Relaxed structures from a DFT study of a Ga vacancy near the interface of Al2O3 on GaN(0001)

They can include metastable forms and reference structures, such as a clean host or a free molecule. Learned potentials proposed many of the starting structures, and made any amorphous part.

A periodic cell (Al104Ga149H8N150O158, net moment 1 μB), relaxed in HSE06:
569
Lattice="11.037 11.47 0 -11.92 11.47 0 -0.3313 -0.3754 23.6772" pbc="T T T"
N -3.619 5.499 0.045
N 0.794 10.09 0.037
N -4.057 16.969 0.044
N 0.35 21.56 0.04
N 2.526 4.004 0.083
N -0.524 4.788 0.124
N -3.179 13.928 0.111
N 8.3 13.928 0.118
N 2.083 15.479 0.084
N -0.965 16.258 0.123
N 0.336 1.689 0.196
N 4.749 6.267 0.166
N -4.518 8.557 0.151
N 6.964 8.556 0.153
N -7.576 9.367 0.187
N 3.906 9.368 0.186
N -5.382 11.645 0.232
N 6.099 11.646 0.235
N -0.105 13.161 0.192
N 4.304 17.738 0.168
N 1.684 7.065 0.254
N -1.433 7.834 0.289
N -2.324 10.89 0.277
N 9.154 10.889 0.286
N 1.241 18.536 0.257
N -1.875 19.303 0.294
Ga -8.935 10.629 0.742
Ga 2.545 10.63 0.738
Ga -6.762 12.956 0.673
Ga 4.718 12.955 0.674
Ga -9.762 13.664 0.703
Ga 1.717 13.668 0.7
Ga -4.564 15.21 0.671
Ga 6.914 15.209 0.674
Ga -7.608 15.942 0.748
Ga -1.002 3.012 0.769
Ga 1.225 5.245 0.797
Ga -1.901 6.006 0.798
Ga -4.926 6.754 0.768
Ga 3.483 7.575 0.812
Ga 0.342 8.36 0.829
Ga -5.812 9.832 0.823
Ga 5.67 9.831 0.822
Ga -0.513 11.341 0.79
Ga -3.621 12.203 0.844
Ga -1.445 14.483 0.766
Ga 3.868 15.944 0.752
Ga 0.782 16.717 0.801
Ga -2.342 17.475 0.801
Ga -5.364 18.222 0.768
Ga 3.039 19.047 0.818
Ga -0.1 19.83 0.835
Ga -0.956 22.81 0.799
Ga -2.794 9.085 0.876
Ga 8.685 9.084 0.885
Ga 7.86 12.203 0.853
N 2.112 2.208 2.674
N -0.975 2.978 2.721
N 4.307 4.497 2.711
N 1.229 5.27 2.741
N -1.866 6.022 2.75
N -4.949 6.794 2.728
N 6.531 6.794 2.73
N -8.939 10.63 2.708
N 2.543 10.631 2.705
N -0.524 11.383 2.734
N 10.954 11.381 2.742
N -6.736 12.92 2.664
N 4.747 12.92 2.664
N 1.673 13.682 2.67
N -1.418 14.452 2.718
N -4.525 15.206 2.673
N 6.956 15.205 2.675
N 3.867 15.968 2.714
N 0.787 16.741 2.743
N 3.439 7.569 2.752
N 0.355 8.338 2.767
N -2.756 9.097 2.801
N 8.724 9.097 2.808
N -5.832 9.863 2.76
N 5.652 9.863 2.759
N -3.634 12.171 2.771
N 7.849 12.169 2.78
N -2.307 17.492 2.752
N 2.996 19.04 2.756
N -0.087 19.808 2.77
Ga -8.488 12.413 3.342
Ga 2.993 12.418 3.334
Ga -0.087 13.179 3.348
Ga -6.28 14.693 3.33
Ga 5.2 14.694 3.331
Ga 0.354 1.704 3.36
Ga 2.551 3.982 3.356
Ga -0.536 4.754 3.378
Ga -3.639 5.506 3.353
Ga 4.765 6.278 3.352
Ga 1.675 7.05 3.386
Ga -1.421 7.81 3.38
Ga -4.524 8.575 3.396
Ga 6.958 8.575 3.402
Ga -7.61 9.365 3.369
Ga 3.874 9.365 3.359
Ga 0.797 10.122 3.391
Ga -2.301 10.893 3.382
Ga 9.181 10.89 3.398
Ga -5.413 11.663 3.363
Ga 6.069 11.663 3.366
Ga -3.193 13.963 3.364
Ga 8.287 13.962 3.369
Ga 2.108 15.456 3.358
Ga -0.977 16.228 3.384
Ga -4.079 16.976 3.356
Ga 4.322 17.752 3.357
Ga 1.232 18.522 3.393
Ga -1.86 19.28 3.388
Ga 0.355 21.59 3.402
N 0.35 1.701 5.319
N -2.735 2.479 5.327
N 2.542 3.989 5.316
N -0.534 4.753 5.33
N -3.631 5.525 5.305
N 4.762 6.295 5.307
N 1.667 7.05 5.34
N -1.416 7.816 5.336
N -4.515 8.596 5.338
N 6.969 8.595 5.346
N -7.612 9.366 5.321
N 3.876 9.366 5.309
N 0.788 10.119 5.34
N -2.297 10.894 5.328
N 9.187 10.89 5.347
N -5.402 11.662 5.314
N 6.08 11.661 5.316
N -8.496 12.415 5.303
N 2.988 12.423 5.292
N -0.09 13.181 5.305
N -3.179 13.95 5.322
N -6.278 14.704 5.293
N 5.205 14.705 5.292
N 2.102 15.465 5.317
N -0.974 16.23 5.338
N -4.07 16.995 5.309
N 4.321 17.77 5.311
N 1.226 18.521 5.341
N -1.854 19.286 5.339
N 0.344 21.584 5.346
Ga -4.069 3.748 5.948
Ga 4.314 4.508 5.927
Ga -1.868 6.024 5.947
Ga -4.945 6.805 5.947
Ga 6.533 6.802 5.947
Ga 3.443 7.579 5.934
Ga 2.561 10.645 5.946
Ga -6.735 12.927 5.946
Ga 4.75 12.93 5.944
Ga -4.514 15.217 5.946
Ga 3.876 15.981 5.924
Ga -0.085 -0.075 5.993
Ga 2.105 2.21 5.976
Ga -0.967 2.97 5.98
Ga 1.224 5.261 5.973
Ga -8.043 7.576 5.951
Ga 0.346 8.332 5.961
Ga -2.739 9.108 5.952
Ga 8.749 9.1 5.971
Ga -5.845 9.879 5.953
Ga 5.64 9.879 5.955
Ga -8.933 10.638 5.974
Ga -0.535 11.408 5.963
Ga -3.632 12.163 5.954
Ga 7.85 12.16 5.961
Ga 1.666 13.683 5.968
Ga -1.41 14.445 5.971
Ga 0.786 16.74 5.985
Ga -2.307 17.503 5.961
Ga -0.094 19.799 5.986
N 2.096 2.215 7.939
N -0.955 2.964 7.944
N -4.058 3.754 7.897
N 4.306 4.526 7.874
N 1.212 5.266 7.943
N -1.867 6.023 7.895
N -4.929 6.828 7.893
N 6.541 6.823 7.893
N -8.047 7.586 7.9
N 3.437 7.593 7.883
N 0.35 8.333 7.942
N -2.718 9.114 7.899
N 8.769 9.101 7.921
N -5.847 9.894 7.899
N 5.637 9.893 7.906
N -8.945 10.643 7.923
N 2.559 10.651 7.889
N -0.525 11.406 7.913
N -3.626 12.153 7.908
N 7.855 12.151 7.915
N -6.747 12.934 7.894
N 4.742 12.937 7.891
N 1.659 13.685 7.93
N -1.401 14.438 7.932
N -4.51 15.222 7.895
N 3.876 15.997 7.868
N -2.311 17.503 7.911
N -0.09 19.793 7.939
N -0.071 -0.083 7.95
N 0.78 16.743 7.956
Ga -2.738 2.466 8.538
Ga -6.701 6.315 8.49
Ga 4.769 6.313 8.488
Ga 1.684 7.063 8.513
Ga -1.422 7.802 8.515
Ga -4.5 8.633 8.512
Ga 6.984 8.625 8.508
Ga -7.614 9.377 8.536
Ga 3.868 9.379 8.534
Ga 0.802 10.127 8.512
Ga -5.409 11.685 8.545
Ga -3.183 13.938 8.529
Ga -6.289 14.719 8.501
Ga 5.2 14.722 8.498
Ga 2.135 15.464 8.541
Ga 0.352 1.68 8.635
Ga 2.564 3.993 8.553
Ga -0.573 4.76 8.582
Ga -3.63 5.541 8.559
Ga -10.686 10.094 8.611
Ga -2.281 10.895 8.565
Ga 9.197 10.89 8.575
Ga 6.074 11.686 8.552
Ga -8.499 12.416 8.585
Ga 2.99 12.423 8.576
Ga -0.091 13.162 8.621
Ga -1.012 16.234 8.571
Ga -4.074 17.007 8.55
Ga 1.241 18.538 8.574
Ga -1.85 19.268 8.58
N -6.683 6.34 10.412
N 4.788 6.333 10.415
N -1.677 7.684 10.431
N -4.501 8.693 10.444
N 6.999 8.673 10.44
N 0.894 10.358 10.428
N -6.293 14.743 10.426
N 5.2 14.75 10.421
N -2.735 2.468 10.475
N 2.589 3.994 10.52
N -3.663 5.543 10.521
N 1.872 6.896 10.457
N -7.629 9.393 10.476
N 3.864 9.398 10.485
N -2.25 10.904 10.518
N 9.221 10.895 10.523
N -5.43 11.734 10.492
N 6.051 11.731 10.503
N -8.525 12.414 10.541
N 2.978 12.441 10.533
N -3.18 13.945 10.465
N 2.167 15.47 10.503
N -1.04 16.237 10.543
N -4.099 17.01 10.512
N -1.844 19.234 10.534
N 0.348 1.646 10.635
N -0.607 4.751 10.566
N -10.674 10.03 10.575
N -0.094 13.149 10.62
N 1.265 18.515 10.558
Ga -4.532 15.201 11.049
Ga 0.786 16.705 11.002
Ga -4.084 3.73 11.055
Ga 4.374 4.569 11.081
Ga 1.192 5.206 11.069
Ga -4.954 6.892 11.084
Ga 6.529 6.877 11.063
Ga -7.978 7.603 11.084
Ga 3.535 7.627 11.126
Ga 8.783 9.117 11.089
Ga -2.733 9.158 11.124
Ga -5.857 9.944 11.06
Ga 5.658 9.932 11.058
Ga -1.451 14.431 11.135
Ga 3.946 16.048 11.072
Ga 2.122 2.225 11.229
Ga -1.006 2.927 11.159
Ga -8.941 10.628 11.208
Ga 2.609 10.666 11.239
Ga -3.641 12.167 11.156
Ga 7.847 12.155 11.164
Ga -6.77 13.004 11.158
Ga 4.726 13.025 11.169
Ga 1.688 13.716 11.211
Ga -0.097 19.718 11.25
Ga -1.947 5.979 11.335
Ga -11.985 11.277 11.296
Ga -0.528 11.325 11.314
Ga -2.38 17.503 11.269
H -3.586 12.109 12.695
H 7.883 12.117 12.704
O -4.843 7.419 12.841
O 6.608 7.377 12.826
O 0.644 16.516 12.83
O 1.074 5.05 12.884
O -7.566 7.524 12.879
O 3.896 7.488 12.912
O -2.353 8.966 12.917
O -6.138 10.01 12.876
O 5.364 9.955 12.875
O -7.102 13.391 12.931
O 4.376 13.452 12.927
O -4.606 14.845 12.87
O 6.878 14.859 12.879
O -7.168 16.231 12.929
O 4.331 16.271 12.916
O -2.836 20.434 12.917
O 1.831 2.481 13.069
O -1.098 3.002 13.091
O -8.922 10.845 13.092
O -0.175 10.755 13.065
O 2.613 10.886 13.108
O 1.398 13.961 13.055
O -1.538 14.498 13.064
O -2.878 17.604 13.13
O -0.684 22.181 13.09
O -2.45 6.102 13.153
O -0.213 19.335 13.159
O 0.203 7.844 13.554
Al -3.278 7.687 13.698
Al -6.321 14.76 13.749
Al 5.164 14.804 13.748
Al -3.759 19.142 13.663
Al 0.481 3.607 13.834
Al 5.325 8.339 13.817
Al -6.151 8.396 13.812
Al 0.047 15.08 13.79
Al -2.769 2.896 13.898
Al 4.024 6.046 13.946
Al 4.212 10.829 13.937
Al -7.311 10.897 13.937
Al -3.202 14.374 13.883
Al 3.596 17.563 13.918
Al 0.392 17.86 13.937
Al -0.797 9.24 13.998
Al 0.823 6.366 14.055
Al -1.343 20.68 14.065
Al -10.348 11.14 14.311
Al 1.166 11.249 14.325
Al -9.106 13.873 14.567
Al 2.38 13.946 14.555
O -3.263 12.797 14.738
O 8.194 12.787 14.749
O 1.988 17.69 14.75
O 2.454 6.13 14.815
O -0.741 16.717 14.816
O -0.319 5.155 14.869
O -4.508 8.634 14.868
O 6.981 8.602 14.852
Al -2.585 17.203 14.915
Al -2.186 5.709 14.953
O -7.225 9.427 14.97
O 4.277 9.381 14.979
O -6.391 11.941 15.013
O 5.055 11.928 15.003
O -7.796 15.034 15.017
O 3.674 15.113 15.01
O 5.114 6.836 15.054
O -6.386 6.884 15.053
O -0.063 12.367 15.101
O -2.28 19.088 15.103
O 0.402 0.777 15.171
O -2.54 3.991 15.213
O -2.005 7.552 15.158
O -1.983 10.231 15.196
O 9.44 10.236 15.211
O -8.888 12.212 15.23
O -5.255 14.438 15.222
O 6.187 14.43 15.231
O -2.938 15.482 15.183
O 0.263 21.099 15.236
O 0.79 9.825 15.318
O 2.553 12.308 15.254
O 1.339 3.127 15.399
Al -1.776 11.969 15.361
Al 9.688 11.961 15.366
O 0.897 14.689 15.376
Al -4.89 12.629 15.583
Al 6.555 12.626 15.58
O -4.003 5.897 15.73
O -4.382 17.399 15.672
Al -3.468 9.624 15.934
Al 7.966 9.625 15.94
Al -4.972 7.329 16.136
Al 6.511 7.308 16.132
Al -4.045 4.187 16.332
Al -4.449 15.678 16.296
O -4.183 11.091 16.534
O 7.24 11.075 16.54
Al -7.415 12.299 16.504
Al 4.025 12.314 16.495
Al 1.977 17.961 16.504
Al 2.409 6.452 16.553
Al 0.171 13.451 16.626
Al -0.597 16.514 16.615
Al 0.607 1.937 16.651
Al -0.194 5.004 16.659
Al 4.049 9.131 16.665
Al -7.412 9.15 16.655
Al -7.564 15.409 16.745
Al 3.898 15.438 16.746
O -8.903 8.218 16.839
O -1.164 1.395 16.853
O 0.75 6.387 16.948
O 2.555 8.193 16.857
Al 0.99 9.166 16.9
O -1.59 12.871 16.857
O 0.308 17.941 16.897
Al 0.53 20.572 16.891
O -1.765 5.792 16.998
Al -1.894 7.579 17.038
O -2.182 17.283 16.963
Al -2.3 19.065 17.023
O -3.526 8.299 17.127
O 7.97 8.263 17.085
O -5.76 12.882 17.2
O 5.688 12.881 17.195
O -8.098 13.817 17.303
O 3.372 13.847 17.3
O -6.168 8.043 17.356
O 5.317 8.033 17.351
O -0.694 8.851 17.425
O 3.949 10.74 17.444
O -5.988 15.972 17.381
O 5.467 15.952 17.415
O 2.79 16.697 17.423
O -1.154 20.359 17.439
O -0.067 3.496 17.54
O 3.255 5.192 17.452
O -7.506 10.742 17.462
O -0.487 15.009 17.514
O -2.986 3.787 17.805
O -3.407 15.274 17.776
Al -1.905 2.441 18.035
Al -2.345 13.915 18.027
Al -4.752 11.811 18.06
Al 6.699 11.82 18.062
O -10.423 12.843 18.128
O 1.05 12.865 18.112
O -9.934 9.847 18.48
O 1.561 9.863 18.501
Al -2.426 5.331 18.717
Al -2.853 16.811 18.697
O -3.423 12.645 18.759
O 8.047 12.632 18.752
O -1.787 7.204 19.016
Al -8.618 13.783 18.989
Al 2.866 13.799 18.989
O -2.221 18.68 19.001
Al -6.419 7.673 19.07
Al 5.066 7.673 19.071
Al -1.2 9.289 19.103
Al -1.655 20.761 19.121
O -5.565 10.774 19.234
O 5.891 10.784 19.237
Al -10.399 11.436 19.218
Al 1.082 11.46 19.21
Al -6.026 16.105 19.207
Al 5.442 16.1 19.231
Al 4.069 10.647 19.344
O -0.632 11.008 19.304
O -1.082 22.474 19.326
Al 0.297 3.441 19.41
O 2.122 3.659 19.365
Al 2.932 5.302 19.387
O 4.653 6.009 19.445
O -7.743 8.809 19.434
O 3.74 8.806 19.424
O -2.788 10.108 19.368
O 8.674 10.105 19.371
Al -7.385 10.646 19.356
Al -0.136 14.927 19.39
O 1.686 15.149 19.351
Al 2.476 16.793 19.378
O 4.197 17.478 19.44
O -0.93 2.171 19.531
O -0.778 4.937 19.479
O 1.68 6.632 19.479
O -1.358 13.655 19.514
O -1.214 16.419 19.465
O 1.223 18.114 19.465
O -8.528 12.064 19.607
O 2.943 12.078 19.599
O -3.949 5.195 19.726
Al 1.935 8.438 19.655
Al -2.06 11.958 19.68
Al 9.404 11.951 19.687
O -7.119 14.747 19.682
O 4.358 14.737 19.701
O -4.38 16.666 19.709
Al 1.491 19.915 19.657
Al -0.197 6.653 19.811
Al -0.643 18.129 19.819
O -4.994 8.085 19.947
O 6.488 8.098 19.946
Al -4.361 9.668 19.857
Al 7.098 9.69 19.874
O 0.11 8.491 20.078
O -0.337 19.966 20.09
O -10.342 11.184 21.142
O 1.128 11.196 21.142
O 0.533 3.608 21.328
O 3.049 5.12 21.31
O -7.5 10.619 21.325
O 3.964 10.622 21.317
O 0.094 15.088 21.317
O 2.596 16.604 21.308
O -2.605 12.094 21.413
O 8.861 12.09 21.419
O -5.19 13.565 21.354
O 6.286 13.565 21.363
O -9.447 8.651 21.476
O 2.032 8.655 21.473
O -6.11 16.241 21.539
O 5.359 16.243 21.54
O -2.519 3.854 21.596
O -0.695 6.315 21.561
O -4.236 9.748 21.629
O 7.23 9.757 21.642
O -8.516 13.747 21.554
O 2.952 13.752 21.559
Al -6.682 14.414 21.565
Al 4.792 14.411 21.573
O -2.959 15.324 21.59
O -1.144 17.785 21.561
Al -3.879 5.127 21.661
O -3.46 6.918 21.735
O 4.824 7.644 21.75
O -1.447 9.259 21.748
Al -8.755 11.92 21.674
Al 2.714 11.925 21.676
Al -4.316 16.597 21.652
O -3.904 18.389 21.73
O -6.656 7.642 21.752
Al 0.471 9.595 21.762
O -1.899 20.728 21.751
Al 0.028 21.06 21.768
Al 2.235 3.633 21.869
Al -0.873 4.519 21.913
Al -4.852 8.065 21.889
Al 6.626 8.066 21.892
Al -3.575 13.601 21.9
Al 7.902 13.602 21.907
Al 1.79 15.112 21.871
Al -1.314 15.987 21.913
Al 4.48 5.894 21.977
Al -7.82 9.003 22.007
Al 3.657 9.006 22.006
Al 4.03 17.366 21.981
Al -1.85 7.523 22.138
Al -2.716 10.47 22.133
Al 8.756 10.47 22.145
Al -2.296 18.992 22.145
H -0.016 1.294 22.854
H 1.347 6.717 22.913
H -5.68 11.239 22.89
H 5.804 11.242 22.893
H -0.458 12.767 22.85
H 0.906 18.188 22.916
N -8.828 11.982 23.654
N 2.651 11.984 23.655
N -6.662 14.337 23.655
N 4.815 14.338 23.659
